Relaxed point defects in ZrSn2O6 (P-31m)

Each is one defect in a periodic cell, named by the atoms that it adds and removes. Nearby atoms may have rearranged, and its site needn't be the most stable one. Unless it was free, the lattice is the bulk crystal's, which may come from another functional.

Sn in place of one O atom (O47Sn17Zr8, charge +4), loosely relaxed in r2SCAN:
72
Lattice="10.5329 0 0 5.2665 9.1218 0 2.6332 -4.5609 9.158" pbc="T T T"
Zr 7.931 4.561 0.002
Zr 10.736 8.984 0.001
Sn 2.437 1.144 0.318
O 7.039 2.985 1.136
O 4.374 4.555 1.144
O 7.029 6.139 1.149
O 7.102 -0.038 1.188
O 9.707 1.452 1.184
O 9.707 4.518 1.162
O 12.262 6.102 1.193
O 14.861 7.544 1.164
O 9.657 7.604 1.185
O 4.299 1.443 1.272
O 12.413 2.91 1.339
Sn 5.288 3.037 2.178
Sn 7.917 1.517 2.295
Sn 10.55 3.004 2.28
Sn 10.509 6.042 2.291
Sn 5.29 6.07 2.25
Sn 7.922 7.602 2.295
Sn 13.16 7.573 2.356
Sn 13.236 1.605 3.12
O 11.401 -1.453 3.289
O 6.125 1.517 3.341
O 6.154 4.548 3.317
O 6.136 -1.583 3.412
O 8.705 -0.007 3.429
O 8.798 3.014 3.362
O 11.439 4.534 3.368
O 8.769 6.073 3.379
O 14.104 6.109 3.396
O 3.525 -0.116 3.521
O 11.323 1.507 3.497
O 14.238 3.201 3.524
Zr 7.845 4.523 4.516
Zr 5.414 -0.016 4.587
Zr 13.162 4.687 4.603
Zr 10.416 -0.083 4.653
O 4.329 -1.493 5.713
O 4.281 1.484 5.655
O 7.006 2.976 5.732
O 9.668 4.485 5.667
O 14.92 4.602 5.739
O 9.552 -1.531 5.833
O 12.248 -0.012 5.755
O 9.608 1.499 5.8
O 12.296 3.042 5.75
O 7.021 6.056 5.792
O 12.324 6.174 5.76
O 6.988 -0.061 5.911
Sn 5.227 -3.048 6.534
Sn 15.739 2.994 6.677
Sn 10.498 -3.019 6.837
Sn 10.517 3.021 6.835
Sn 13.143 -1.524 6.854
Sn 7.892 1.515 6.915
Sn 13.118 1.483 6.873
Sn 7.845 -1.541 7.064
O 6.089 1.557 7.937
O 14.068 2.977 7.922
O 16.498 4.501 7.91
O 3.578 -3.106 7.962
O 8.766 -3.078 8.023
O 11.421 -1.569 7.977
O 14.029 -0.03 7.969
O 11.398 1.556 7.981
O 8.759 3.086 7.977
O 11.355 4.638 7.951
O 5.983 -1.75 8.091
O 8.723 0.004 8.06
Zr 18.074 4.431 9.044
Zr 15.774 0.137 9.15

Sn in place of one O atom (O47Sn17Zr8, charge +6), loosely relaxed in r2SCAN:
72
Lattice="10.5329 0 0 5.2665 9.1218 0 2.6332 -4.5609 9.158" pbc="T T T"
Zr 13.191 4.799 0.001
Zr 10.732 9.026 0.034
Sn 2.661 1.61 0.149
Zr 7.861 4.508 0.066
O 4.375 1.423 1.106
O 9.706 1.445 1.148
O 12.338 3.075 1.123
O 12.241 6.154 1.149
O 14.883 7.536 1.134
O 7.115 -0.002 1.167
O 6.926 3.004 1.169
O 4.357 4.535 1.175
O 9.682 4.478 1.161
O 7.096 6.171 1.22
O 9.641 7.602 1.237
Sn 5.33 6.068 2.225
Sn 7.899 1.57 2.251
Sn 10.623 2.948 2.256
Sn 5.142 2.974 2.276
Sn 10.517 5.986 2.258
Sn 13.169 7.598 2.289
Sn 8.009 7.534 2.5
O 11.427 -1.441 3.297
O 6.107 1.5 3.339
O 8.834 2.995 3.343
O 6.101 4.516 3.341
O 11.462 4.502 3.341
O 6.166 -1.63 3.394
O 3.576 0.001 3.411
O 8.659 0.016 3.395
O 11.366 1.386 3.368
O 14.125 6.148 3.351
O 14.012 3.081 3.465
O 8.857 6.007 3.478
Sn 13.12 1.497 4.279
Zr 5.48 -0.08 4.519
Zr 7.83 4.437 4.489
Zr 13.217 4.749 4.485
Zr 10.29 -0.068 4.584
O 4.31 -1.49 5.688
O 12.315 0.12 5.732
O 4.192 1.447 5.678
O 6.986 2.943 5.692
O 9.672 4.404 5.655
O 14.925 4.591 5.679
O 12.328 6.127 5.748
O 9.566 -1.555 5.773
O 7.027 -0.067 5.848
O 9.624 1.486 5.799
O 12.334 2.901 5.765
O 7.071 6.048 5.805
Sn 5.207 -3.091 6.41
Sn 15.717 2.999 6.626
Sn 10.514 -3.026 6.796
Sn 13.155 -1.519 6.851
Sn 7.882 1.506 6.889
Sn 10.494 3.002 6.88
Sn 7.885 -1.545 7.006
Sn 13.1 1.475 7.208
O 11.414 -1.524 7.92
O 6.07 1.588 7.864
O 16.484 4.492 7.871
O 3.648 -3.141 8.026
O 8.786 -3.087 7.971
O 6.011 -1.623 7.951
O 14.042 -0.081 8.016
O 8.706 0.006 8.046
O 14.105 3.016 7.95
O 8.732 3.068 7.975
O 11.285 4.67 8.02
O 11.326 1.583 8.084
Zr 18.047 4.438 8.989

Sn in place of one O atom (O47Sn17Zr8, charge -2), loosely relaxed in r2SCAN:
72
Lattice="10.5329 0 0 5.2665 9.1218 0 2.6332 -4.5609 9.158" pbc="T T T"
Zr 5.523 0.064 0.039
Zr 7.871 4.492 0.006
Zr 13.177 4.594 0.007
Sn 2.079 -0.144 0.341
O 9.922 7.661 1.125
O 7.334 -0.013 1.17
O 9.659 1.549 1.237
O 12.274 3.226 1.201
O 4.414 4.535 1.214
O 9.67 4.533 1.186
O 6.978 5.879 1.208
O 12.35 6.137 1.206
O 4.72 1.519 1.28
O 7.095 2.976 1.257
O 14.862 7.519 1.273
Sn 10.564 6.078 2.188
Sn 2.74 1.538 2.317
Sn 10.575 3.047 2.272
Sn 5.28 6.047 2.317
Sn 7.951 1.526 2.403
Sn 5.347 3.064 2.353
Sn 13.18 7.565 2.445
Sn 7.941 7.563 2.461
O 6.146 -1.556 3.416
O 11.401 1.559 3.423
O 8.851 3.038 3.434
O 14.085 3.038 3.413
O 6.154 4.568 3.448
O 11.375 4.599 3.384
O 14.059 6.038 3.442
O 8.864 6.053 3.391
O 11.33 -1.536 3.45
O 8.773 -0.003 3.467
O 6.217 1.515 3.474
O 3.547 -0.009 3.588
Zr 5.268 -0.026 4.584
Zr 10.556 0.084 4.607
Zr 7.965 4.536 4.617
Zr 13.059 4.515 4.595
O 6.953 2.998 5.637
O 14.871 4.581 5.619
O 9.559 -1.459 5.701
O 4.303 1.512 5.696
O 9.658 4.633 5.719
O 7.027 6.117 5.676
O 4.376 -1.518 5.769
O 7.025 -0.044 5.771
O 12.287 -0.014 5.766
O 9.568 1.504 5.791
O 12.262 3.013 5.785
O 12.266 6.082 5.789
Sn 10.486 -2.977 6.62
Sn 15.719 3.029 6.67
Sn 7.794 1.49 6.847
Sn 5.235 -3.014 6.852
Sn 7.867 -1.519 6.912
Sn 13.151 -1.511 6.887
Sn 13.146 1.512 6.896
Sn 10.45 2.985 7.023
O 16.396 4.603 7.745
O 3.454 -3.017 7.924
O 8.865 -2.972 7.9
O 11.379 -1.625 7.913
O 5.995 1.54 7.873
O 14.06 3.057 7.888
O 6.117 -1.472 7.966
O 8.717 0.01 7.985
O 14.045 0.006 7.961
O 11.496 1.289 8.031
O 8.176 3.069 7.959
O 11.6 4.984 8.253
Zr 17.819 4.462 9.117

Sn in place of one O atom (O47Sn17Zr8, charge -4), loosely relaxed in r2SCAN:
72
Lattice="10.5329 0 0 5.2665 9.1218 0 2.6332 -4.5609 9.158" pbc="T T T"
Sn 7.565 7.953 0.891
O 6.945 5.873 1.026
O 9.695 7.665 1.024
O 7.141 -0.009 1.14
O 12.21 3.194 1.144
O 12.203 6.134 1.138
O 4.636 1.587 1.161
O 9.639 1.6 1.175
O 7.045 3.001 1.169
O 9.66 4.544 1.199
O 4.371 4.612 1.16
O 14.898 7.647 1.187
Sn 2.677 1.426 2.165
Sn 7.899 1.525 2.242
Sn 10.424 6.153 2.215
Sn 5.266 3.11 2.281
Sn 10.563 3.083 2.305
Sn 5.305 6.127 2.254
Sn 13.164 7.561 2.271
O 6.125 -1.501 3.299
O 14.014 3.059 3.319
O 6.155 4.591 3.35
O 14.017 6.044 3.328
O 8.592 0.013 3.405
O 6.232 1.646 3.387
O 11.283 1.571 3.415
O 8.818 2.94 3.387
O 11.38 4.641 3.364
O 8.892 5.82 3.507
O 10.972 -1.487 3.572
O 3.784 0.266 3.631
Sn 2.581 -1.447 3.75
Zr 13.102 4.527 4.529
Zr 5.477 0.1 4.575
Zr 10.324 0.196 4.611
Zr 7.966 4.354 4.636
O 4.74 -1.466 5.704
O 12.083 0.247 5.659
O 6.915 2.88 5.703
O 14.874 4.542 5.691
O 6.93 5.742 5.688
O 12.347 6.109 5.744
O 9.575 -1.48 5.773
O 7.146 0.007 5.824
O 4.393 1.559 5.762
O 9.508 1.62 5.842
O 12.276 3.098 5.783
O 9.674 4.563 5.815
Sn 13.191 -1.5 6.575
Sn 10.5 -3.029 6.68
Sn 5.306 -3.021 6.835
Sn 13.158 1.543 6.804
Sn 15.761 3.049 6.821
Sn 7.893 -1.531 6.925
Sn 7.832 1.504 6.98
Sn 10.514 3.045 7.141
O 11.483 -1.643 7.832
O 14.057 -0.033 7.825
O 3.519 -3.001 7.903
O 8.898 -2.972 7.942
O 14.044 3.039 7.924
O 8.291 3.165 7.911
O 16.494 4.591 7.925
O 6.158 -1.479 8.001
O 8.762 -0.019 7.999
O 11.595 1.223 8.042
O 6.047 1.545 7.981
O 11.628 4.909 8.057
Zr 12.95 -4.419 9.005
Zr 8.034 -4.475 9.125
Zr 10.594 -0.136 9.09
Zr 15.726 0.001 9.133

Sn in place of one O atom (O47Sn17Zr8, charge +3, atomic moments summing to 0.8 μB), loosely relaxed in r2SCAN:
72
Lattice="10.5329 0 0 5.2665 9.1218 0 2.6332 -4.5609 9.158" pbc="T T T"
Zr 10.68 9.105 0.005
Zr 7.844 4.499 0.057
Sn 2.379 1.124 0.672
O 7.119 0.014 1.139
O 4.371 1.467 1.068
O 12.332 3.062 1.124
O 9.672 4.485 1.146
O 12.263 6.069 1.127
O 14.937 7.543 1.135
O 9.771 7.6 1.144
O 9.682 1.475 1.171
O 6.93 2.984 1.171
O 4.378 4.532 1.201
O 7.033 6.045 1.179
Sn 10.632 2.976 2.249
Sn 10.493 6.02 2.232
Sn 13.174 7.569 2.184
Sn 7.895 1.564 2.274
Sn 5.131 2.95 2.275
Sn 5.334 6.041 2.273
Sn 7.918 7.715 2.256
O 8.843 3.016 3.343
O 8.765 6.117 3.344
O 14.086 6.134 3.338
O 6.209 -1.635 3.353
O 11.351 -1.512 3.399
O 8.661 -0.018 3.363
O 11.384 1.411 3.398
O 6.115 1.489 3.354
O 6.106 4.473 3.366
O 11.422 4.532 3.356
O 3.645 0.014 3.504
O 13.995 3.093 3.472
Sn 13.152 1.5 4.323
Zr 5.473 -0.151 4.513
Zr 10.298 -0.101 4.542
Zr 7.888 4.547 4.469
Zr 13.169 4.778 4.508
O 4.373 -1.525 5.706
O 12.324 0.143 5.741
O 4.209 1.476 5.726
O 7.015 2.998 5.694
O 9.694 4.496 5.673
O 14.903 4.587 5.686
O 7.016 6.089 5.705
O 9.539 -1.547 5.763
O 7.049 -0.037 5.83
O 9.625 1.5 5.781
O 12.354 2.908 5.757
O 12.286 6.137 5.766
Sn 5.224 -3.067 6.687
Sn 15.758 3.018 6.662
Sn 10.517 -3.019 6.772
Sn 13.159 -1.521 6.792
Sn 10.511 3.02 6.836
Sn 7.885 1.532 6.883
Sn 7.859 -1.531 7.007
Sn 13.131 1.499 7.26
O 3.521 -3.068 7.901
O 8.822 -3.047 7.949
O 11.408 -1.51 7.871
O 6.081 1.562 7.878
O 16.561 4.536 7.858
O 6.055 -1.645 8.007
O 14.035 -0.093 8.001
O 8.708 0.014 8.025
O 8.761 3.076 7.959
O 14.134 3.059 7.953
O 11.347 4.598 7.974
O 11.322 1.572 8.058
Zr 18.15 4.488 9.01
Zr 5.316 0.04 9.152

Sn in place of one O atom (O47Sn17Zr8, charge +1, atomic moments summing to 0.8 μB), loosely relaxed in r2SCAN:
72
Lattice="10.5329 0 0 5.2665 9.1218 0 2.6332 -4.5609 9.158" pbc="T T T"
Zr 13.17 4.602 0.021
O 9.689 7.633 1.024
O 7.111 -0.013 1.096
O 9.7 1.543 1.128
O 4.53 1.564 1.116
O 7.04 3.037 1.136
O 12.292 3.096 1.133
O 9.67 4.547 1.137
O 6.998 5.999 1.101
O 12.228 6.126 1.142
Sn 7.663 8.015 1.113
O 4.413 4.614 1.154
O 14.923 7.635 1.163
Sn 7.922 1.531 2.173
Sn 5.28 3.09 2.241
Sn 10.45 6.129 2.22
Sn 2.697 1.495 2.256
Sn 10.594 3.069 2.256
Sn 5.303 6.119 2.279
Sn 13.144 7.575 2.263
O 6.108 -1.497 3.333
O 8.846 2.944 3.345
O 14.053 3.086 3.318
O 11.42 4.603 3.332
O 14.022 6.075 3.33
O 8.632 0.027 3.363
O 11.377 1.517 3.367
O 6.257 1.649 3.363
O 6.171 4.585 3.363
O 11.03 -1.479 3.519
O 8.926 5.792 3.502
O 3.773 0.34 3.611
Sn 2.661 -1.468 3.921
Zr 10.327 0.119 4.535
Zr 5.491 0.15 4.533
Zr 7.942 4.355 4.523
Zr 13.143 4.572 4.488
O 14.961 4.574 5.649
O 7.104 6.207 5.62
O 4.256 -1.535 5.669
O 9.551 -1.453 5.744
O 12.34 -0.108 5.655
O 12.274 3.012 5.696
O 7.089 0.042 5.848
O 4.442 1.541 5.788
O 9.567 1.583 5.804
O 7.028 2.992 5.813
O 9.662 4.525 5.781
O 12.264 6.096 5.757
Sn 10.522 -2.976 6.629
Sn 5.244 -3.046 6.8
Sn 13.182 1.515 6.766
Sn 10.559 3.04 6.823
Sn 15.777 3.065 6.816
Sn 7.863 -1.522 6.907
Sn 13.182 -1.514 7.035
Sn 7.891 1.529 7.002
O 16.632 4.649 7.826
O 8.846 -3.027 7.876
O 11.38 -1.586 7.913
O 6.071 -1.523 7.918
O 11.426 1.5 7.889
O 14.035 3.061 7.875
O 3.529 -3.076 7.984
O 8.749 -0.025 8.012
O 14.019 0.054 7.962
O 6.132 1.627 8.032
O 8.814 3.061 8.009
O 11.362 4.547 8.011
Zr 18.21 4.577 9.037
Zr 8.015 -4.5 9.076
Zr 10.543 -0.03 9.129

Sn in place of one O atom (O47Sn17Zr8, charge +5, atomic moments summing to 0.7 μB), loosely relaxed in r2SCAN:
72
Lattice="10.5329 0 0 5.2665 9.1218 0 2.6332 -4.5609 9.158" pbc="T T T"
Zr 13.191 4.71 0.005
Zr 10.721 9.06 0.02
Zr 7.868 4.505 0.058
Sn 2.549 1.403 0.352
O 4.432 1.459 1.077
O 12.317 3.087 1.117
O 12.244 6.115 1.143
O 14.898 7.54 1.129
O 7.118 0.003 1.158
O 9.696 1.459 1.158
O 6.944 3.009 1.175
O 4.37 4.542 1.18
O 9.675 4.488 1.162
O 7.08 6.171 1.188
O 9.66 7.611 1.202
Sn 5.335 6.065 2.229
Sn 7.9 1.567 2.264
Sn 5.148 2.975 2.276
Sn 10.624 2.961 2.262
Sn 10.505 6.004 2.258
Sn 13.17 7.585 2.25
Sn 7.984 7.604 2.399
O 11.425 -1.438 3.29
O 8.837 3.006 3.348
O 6.11 4.516 3.343
O 14.122 6.151 3.349
O 6.176 -1.623 3.372
O 3.587 0.002 3.417
O 8.656 0.001 3.388
O 11.358 1.404 3.391
O 6.115 1.5 3.354
O 11.445 4.521 3.354
O 8.811 6.058 3.421
O 14.006 3.089 3.457
Sn 13.126 1.502 4.279
Zr 5.476 -0.102 4.522
Zr 7.854 4.48 4.488
Zr 13.202 4.764 4.495
Zr 10.289 -0.08 4.578
O 4.342 -1.504 5.698
O 12.321 0.124 5.723
O 4.199 1.455 5.678
O 6.998 2.957 5.693
O 9.68 4.445 5.659
O 14.919 4.586 5.682
O 9.549 -1.545 5.782
O 9.617 1.481 5.793
O 12.342 2.901 5.754
O 7.047 6.075 5.76
O 12.316 6.136 5.758
O 7.009 -0.078 5.874
Sn 5.219 -3.084 6.533
Sn 15.734 3.002 6.642
Sn 10.518 -3.023 6.783
Sn 13.163 -1.523 6.83
Sn 7.879 1.507 6.894
Sn 10.495 3.005 6.858
Sn 7.858 -1.555 7.04
Sn 13.111 1.484 7.211
O 11.416 -1.516 7.902
O 6.065 1.566 7.87
O 14.116 3.026 7.949
O 16.524 4.508 7.862
O 3.599 -3.119 7.976
O 8.815 -3.078 7.967
O 6 -1.727 8.047
O 14.038 -0.083 8.001
O 8.738 3.067 7.965
O 11.318 4.628 7.98
O 8.698 0.001 8.052
O 11.325 1.571 8.062
Zr 18.088 4.46 9

Sn in place of one O atom (O47Sn17Zr8, charge -1, atomic moments summing to 0.8 μB), loosely relaxed in r2SCAN:
72
Lattice="10.5329 0 0 5.2665 9.1218 0 2.6332 -4.5609 9.158" pbc="T T T"
Zr 5.514 0.041 0.046
Zr 7.869 4.525 0.015
Zr 13.155 4.584 0.005
Sn 7.445 8.82 0.457
O 9.926 7.672 1.132
O 7.27 0.009 1.171
O 4.669 1.538 1.211
O 9.646 1.566 1.223
O 7.082 2.992 1.232
O 12.269 3.2 1.202
O 4.396 4.552 1.19
O 9.672 4.557 1.181
O 6.976 5.867 1.204
O 12.346 6.135 1.188
O 14.908 7.602 1.218
Sn 10.568 6.094 2.201
Sn 2.724 1.553 2.332
Sn 5.326 3.072 2.311
Sn 10.565 3.066 2.285
Sn 5.273 6.068 2.271
Sn 7.928 1.539 2.379
Sn 13.192 7.588 2.377
Sn 7.942 7.549 2.685
O 6.167 -1.543 3.407
O 8.754 0.01 3.446
O 6.189 1.529 3.443
O 11.381 1.555 3.42
O 8.836 3.039 3.429
O 14.084 3.054 3.402
O 6.15 4.573 3.426
O 11.384 4.605 3.386
O 14.059 6.062 3.402
O 11.298 -1.558 3.493
O 8.902 6.007 3.464
O 3.548 0.023 3.657
Zr 5.306 -0.013 4.588
Zr 10.515 0.076 4.606
Zr 7.912 4.496 4.619
Zr 13.085 4.554 4.581
O 14.885 4.576 5.635
O 9.555 -1.474 5.71
O 4.313 1.503 5.721
O 6.948 2.975 5.655
O 7.033 6.112 5.681
O 4.366 -1.529 5.783
O 7.024 -0.05 5.798
O 12.257 -0.001 5.773
O 9.57 1.516 5.785
O 12.231 3.034 5.779
O 9.66 4.576 5.779
O 12.253 6.079 5.795
Sn 10.492 -2.986 6.647
Sn 15.721 3.015 6.7
Sn 5.224 -3.017 6.87
Sn 7.873 -1.538 6.92
Sn 13.141 -1.503 6.875
Sn 7.805 1.477 6.87
Sn 13.13 1.525 6.879
Sn 10.439 2.999 6.929
O 16.464 4.573 7.749
O 3.423 -3.037 7.938
O 8.86 -3.006 7.903
O 11.384 -1.613 7.916
O 6.04 1.557 7.914
O 8.428 3.055 7.873
O 14.054 3.051 7.889
O 6.119 -1.52 7.99
O 8.727 -0.011 7.984
O 14.01 0.014 7.965
O 11.425 1.434 7.998
O 11.52 4.778 8.142
Zr 17.944 4.6 9.058

Sn in place of one O atom (O47Sn17Zr8, charge -3, atomic moments summing to 0.8 μB), loosely relaxed in r2SCAN:
72
Lattice="10.5329 0 0 5.2665 9.1218 0 2.6332 -4.5609 9.158" pbc="T T T"
Sn 7.632 7.91 0.93
O 6.93 5.849 1.043
O 9.752 7.665 1.039
O 7.146 -0.009 1.133
O 4.609 1.576 1.142
O 12.212 3.18 1.131
O 12.224 6.128 1.148
O 9.643 1.594 1.161
O 7.036 3.003 1.158
O 4.363 4.612 1.166
O 9.657 4.56 1.181
O 14.917 7.652 1.185
Sn 2.645 1.412 2.139
Sn 7.897 1.529 2.235
Sn 10.447 6.147 2.23
Sn 5.249 3.101 2.272
Sn 10.56 3.082 2.288
Sn 5.302 6.122 2.27
Sn 13.171 7.567 2.277
O 6.136 -1.497 3.316
O 13.993 3.045 3.308
O 14.019 6.046 3.34
O 8.603 0.026 3.402
O 6.225 1.647 3.38
O 11.304 1.573 3.408
O 8.825 2.934 3.384
O 6.152 4.577 3.359
O 11.386 4.625 3.36
O 8.914 5.806 3.524
O 10.981 -1.464 3.563
O 3.765 0.272 3.6
Sn 2.586 -1.459 3.764
Zr 13.102 4.517 4.524
Zr 5.457 0.107 4.568
Zr 10.329 0.206 4.61
Zr 7.955 4.355 4.618
O 4.707 -1.459 5.719
O 12.08 0.239 5.692
O 6.933 2.892 5.721
O 14.878 4.538 5.687
O 6.946 5.765 5.692
O 12.337 6.103 5.739
O 9.576 -1.477 5.759
O 7.138 0.017 5.812
O 4.376 1.559 5.76
O 12.224 3.101 5.818
O 9.686 4.537 5.843
O 9.547 1.65 5.886
Sn 13.187 -1.496 6.59
Sn 10.501 -3.025 6.674
Sn 5.306 -3.014 6.837
Sn 13.144 1.551 6.82
Sn 15.759 3.045 6.812
Sn 7.89 -1.528 6.902
Sn 7.833 1.501 6.98
Sn 10.506 3.076 7.125
O 11.469 -1.619 7.827
O 14.019 -0.019 7.846
O 3.511 -3.005 7.899
O 8.889 -2.98 7.925
O 14.05 3.042 7.923
O 8.408 3.134 7.925
O 16.524 4.587 7.917
O 6.162 -1.496 8.001
O 8.759 -0.026 7.991
O 11.502 1.367 8.026
O 6.056 1.555 7.985
O 11.59 4.806 8.012
Zr 12.948 -4.428 9.006
Zr 8.045 -4.474 9.12
Zr 10.577 -0.126 9.097
Zr 15.731 0.008 9.137

Sn in place of one Zr atom (O48Sn17Zr7, charge -2), loosely relaxed in r2SCAN:
72
Lattice="10.5329 0 0 5.2665 9.1218 0 2.6332 -4.5609 9.158" pbc="T T T"
O 1.911 -0.007 1.208
O 7.007 0.002 1.212
O 4.413 1.533 1.188
O 9.577 1.656 1.211
O 7 3.052 1.191
O 12.295 3.055 1.212
O 4.392 4.531 1.19
O 9.657 4.586 1.19
O 7.033 6.062 1.213
O 12.266 6.065 1.189
O 14.849 7.463 1.207
O 9.679 7.584 1.189
Sn 2.648 1.516 2.292
Sn 7.896 1.536 2.3
Sn 5.269 3.038 2.293
Sn 10.522 3.052 2.3
Sn 5.26 6.065 2.299
Sn 10.533 6.079 2.293
Sn 7.917 7.599 2.299
Sn 13.163 7.587 2.292
O 6.155 -1.54 3.399
O 11.423 -1.542 3.393
O 3.537 0.005 3.43
O 8.767 -0.004 3.391
O 6.158 1.546 3.406
O 11.42 1.529 3.39
O 14.056 3.023 3.399
O 8.766 3.06 3.439
O 6.127 4.555 3.409
O 11.381 4.562 3.406
O 8.79 6.093 3.409
O 14.027 6.061 3.431
Zr 5.271 -0.001 4.577
Zr 10.537 -0.006 4.557
Zr 7.899 4.562 4.596
Zr 13.164 4.556 4.577
O 4.408 -1.506 5.722
O 9.645 -1.536 5.744
O 7.055 -0.006 5.747
O 12.309 0.001 5.744
O 9.669 1.497 5.714
O 12.277 3.01 5.748
O 14.899 4.551 5.723
O 4.38 1.533 5.753
O 7.016 3.028 5.763
O 9.669 4.56 5.763
O 7.012 6.098 5.76
O 12.282 6.096 5.754
Sn 5.273 -3.031 6.862
Sn 10.519 -3.041 6.854
Sn 7.904 -1.524 6.86
Sn 13.175 -1.508 6.853
Sn 7.913 1.505 6.854
Sn 13.167 1.517 6.86
Sn 10.54 3.022 6.854
Sn 15.788 3.038 6.861
O 3.587 -2.905 7.946
O 11.403 -1.506 7.94
O 6.141 1.501 7.942
O 8.859 2.9 7.943
O 11.429 4.555 7.942
O 16.524 4.563 7.945
O 8.758 -3.029 7.964
O 6.171 -1.51 7.964
O 8.779 -0.03 7.963
O 14.044 0.024 7.963
O 11.436 1.505 7.962
O 14.023 3.023 7.965
Zr 5.268 -0.003 9.155
Zr 10.534 -0.002 9.156
Sn 7.901 4.559 9.155
Zr 13.168 4.559 9.156
